Relaxed point defects in Ba3Lu2O6 (I4/mmm)

Each is one defect in a periodic cell, named by the atoms that it adds and removes. Nearby atoms may have rearranged, and its site needn't be the most stable one. Unless it was free, the lattice is the bulk crystal's, which may come from another functional.

One interstitial Zn atom (Ba15Lu10O30Zn, charge +1, atomic moments summing to 0.6 μB), loosely relaxed in r2SCAN:
56
Lattice="8.5913 -4.2956 0 -4.2956 -8.5913 0 -2.1478 -2.1478 -10.7214" pbc="T T T"
Ba 2.174 -10.736 -10.661
Ba 2.194 -6.455 -10.707
Ba -2.202 -6.444 -10.714
Ba 6.437 -6.44 -10.69
O -4.283 -10.741 -9.12
O 2.157 -4.292 -9.088
O -0.018 -10.759 -8.994
O -2.149 -8.593 -8.976
O 0.037 -6.451 -8.972
O 4.285 -10.774 -8.931
O 2.155 -8.62 -8.862
O 2.139 -12.912 -8.791
O 4.285 -6.509 -8.837
O -2.145 -4.35 -8.848
Lu -0.024 -12.943 -8.58
Lu -0.004 -8.603 -8.601
Lu 0.032 -4.278 -8.632
Lu -4.292 -8.634 -8.457
Lu 4.293 -8.672 -8.424
Ba 1.814 -10.783 -6.905
Ba -1.813 -6.452 -6.915
Ba -2.159 -10.812 -6.789
Ba 6.454 -6.483 -6.79
Ba 2.166 -6.444 -6.785
O 0.095 -4.371 -6.553
O -4.274 -9.247 -6.47
O -0.015 -8.578 -6.51
O 4.212 -4.251 -6.508
O 4.25 -8.633 -6.321
Zn 4.289 -10.485 -5.441
O 2.594 -10.633 -4.318
O -2.599 -6.277 -4.332
O 6.419 -6.39 -4.153
O 2.272 -6.266 -4.176
O 2.044 -2.317 -4.196
Ba -4.283 -8.831 -3.947
Ba 4.263 -4.295 -3.892
Ba 0.017 -4.225 -3.915
Ba 0.028 -8.568 -3.831
Ba 4.303 -8.21 -3.709
Lu -2.26 -6.397 -2.258
Lu 2.269 -10.708 -2.238
O 0.075 -10.698 -2.05
Lu 2.108 -6.364 -2.116
Lu 6.47 -6.386 -2.083
Lu 2.181 -2.148 -2.145
O -2.135 -8.561 -1.984
O -0.068 -6.398 -2.04
O 2.15 -8.54 -1.872
O -2.172 -4.26 -1.802
O 6.473 -4.238 -1.801
O 4.295 -6.385 -1.714
O 2.154 -4.261 -1.654
O 0.02 -2.138 -1.736
O 4.305 -10.703 -1.534
Ba 0.004 -8.566 -0.03

One interstitial Zn atom (Ba30Lu20O60Zn), relaxed in r2SCAN:
111
Lattice="-6.4435 -2.1478 -10.7214 -4.2956 -12.8869 0 -12.8869 4.2956 0" pbc="T T T"
Ba -10.731 -10.732 -10.716
Ba -19.332 -6.453 -10.72
Ba -10.729 -6.457 -10.689
Ba -10.712 -2.151 -10.688
Ba -6.448 -2.166 -10.681
Ba -19.37 -2.131 -10.66
Ba -15.056 -2.129 -10.712
O -8.582 -10.742 -9.06
O -15.046 -8.616 -9.093
O -15.034 -4.317 -9.103
O -15.045 -12.883 -8.953
O -12.905 -10.77 -9.031
O -21.458 -10.71 -8.982
O -17.172 -10.737 -8.99
O -17.164 -6.461 -8.978
O -12.927 -6.469 -8.954
O -8.593 -2.155 -8.974
O -15.018 0.029 -8.981
O -10.741 -12.89 -8.853
O -19.311 -8.591 -8.881
O -17.143 -2.137 -8.889
O -12.901 -2.138 -8.883
O -10.754 -8.602 -8.82
O -19.309 -4.293 -8.843
O -10.757 -4.309 -8.838
O -6.437 -4.3 -8.828
O -8.599 -6.453 -8.687
Lu -12.901 -12.897 -8.56
Lu -12.935 -8.653 -8.605
Lu -21.465 -8.576 -8.558
Lu -17.165 -8.606 -8.572
Lu -17.135 -4.332 -8.591
Lu -12.935 -4.277 -8.591
Lu -12.888 0.018 -8.556
Lu -17.143 0.053 -8.574
Lu -8.586 -8.63 -8.439
Lu -8.599 -4.281 -8.411
Ba -11.097 -6.468 -6.914
Ba -6.091 -6.45 -6.893
Ba -15.058 -10.754 -6.794
Ba -10.731 -10.786 -6.806
Ba -19.319 -6.49 -6.806
Ba -15.072 -6.463 -6.8
Ba -15.002 -2.126 -6.801
Ba -10.744 -2.107 -6.795
Ba -6.446 -2.106 -6.796
Ba -15.019 2.156 -6.804
O -8.55 -12.879 -6.487
O -13.037 -8.652 -6.536
O -17.079 -8.634 -6.5
O -17.036 -4.325 -6.523
O -13.058 -4.318 -6.526
O -8.658 0.019 -6.489
O -17.08 0.06 -6.508
O -12.924 0.067 -6.487
O -8.573 -9.092 -6.423
O -8.6 -3.853 -6.384
Zn -8.596 -6.401 -5.356
O -11.228 -6.454 -4.315
O -5.958 -6.433 -4.298
O -10.737 -10.868 -4.202
O -15.101 -10.819 -4.214
O -6.374 -10.841 -4.195
O -15.042 -6.508 -4.216
O -15.038 -2.035 -4.206
O -10.813 -2.022 -4.184
O -6.418 -2.031 -4.181
O -15.003 2.165 -4.209
Ba -8.579 -12.919 -3.896
Ba -17.17 -8.609 -3.908
Ba -12.942 -8.6 -3.918
Ba -17.134 -4.302 -3.91
Ba -12.941 -4.3 -3.914
Ba -4.253 -4.284 -3.909
Ba -12.904 0.023 -3.909
Ba -8.61 0.036 -3.899
Ba -8.575 -8.936 -3.833
Ba -8.602 -3.936 -3.788
Lu -10.767 -6.445 -2.296
Lu -6.414 -6.439 -2.278
Lu -10.764 -10.777 -2.138
Lu -6.386 -10.778 -2.126
Lu -15.023 -6.456 -2.148
O -8.591 -6.44 -2.055
Lu -15.052 -2.127 -2.135
Lu -10.805 -2.1 -2.115
Lu -6.414 -2.108 -2.113
Lu -2.14 -2.147 -2.135
Lu -10.762 2.137 -2.145
O -10.735 -8.602 -1.873
O -6.439 -8.597 -1.875
O -15.037 -4.29 -1.888
O -10.745 -4.283 -1.875
O -8.574 -10.78 -1.797
O -15.036 -8.608 -1.804
O -6.443 -4.283 -1.825
O -8.611 -2.097 -1.817
O -8.607 2.138 -1.812
O -17.153 -6.458 -1.698
O -12.886 -6.437 -1.693
O -4.3 -6.433 -1.656
O -12.923 -2.129 -1.684
O -4.286 -2.144 -1.728
O -15.045 0.014 -1.692
O -10.784 0.017 -1.664
O -6.439 0.003 -1.655
O -2.128 -0.017 -1.74
O -12.895 2.146 -1.722
Ba -8.605 -8.597 -0.054
Ba -12.867 -8.567 -0.022
Ba -8.596 -4.331 -0.05
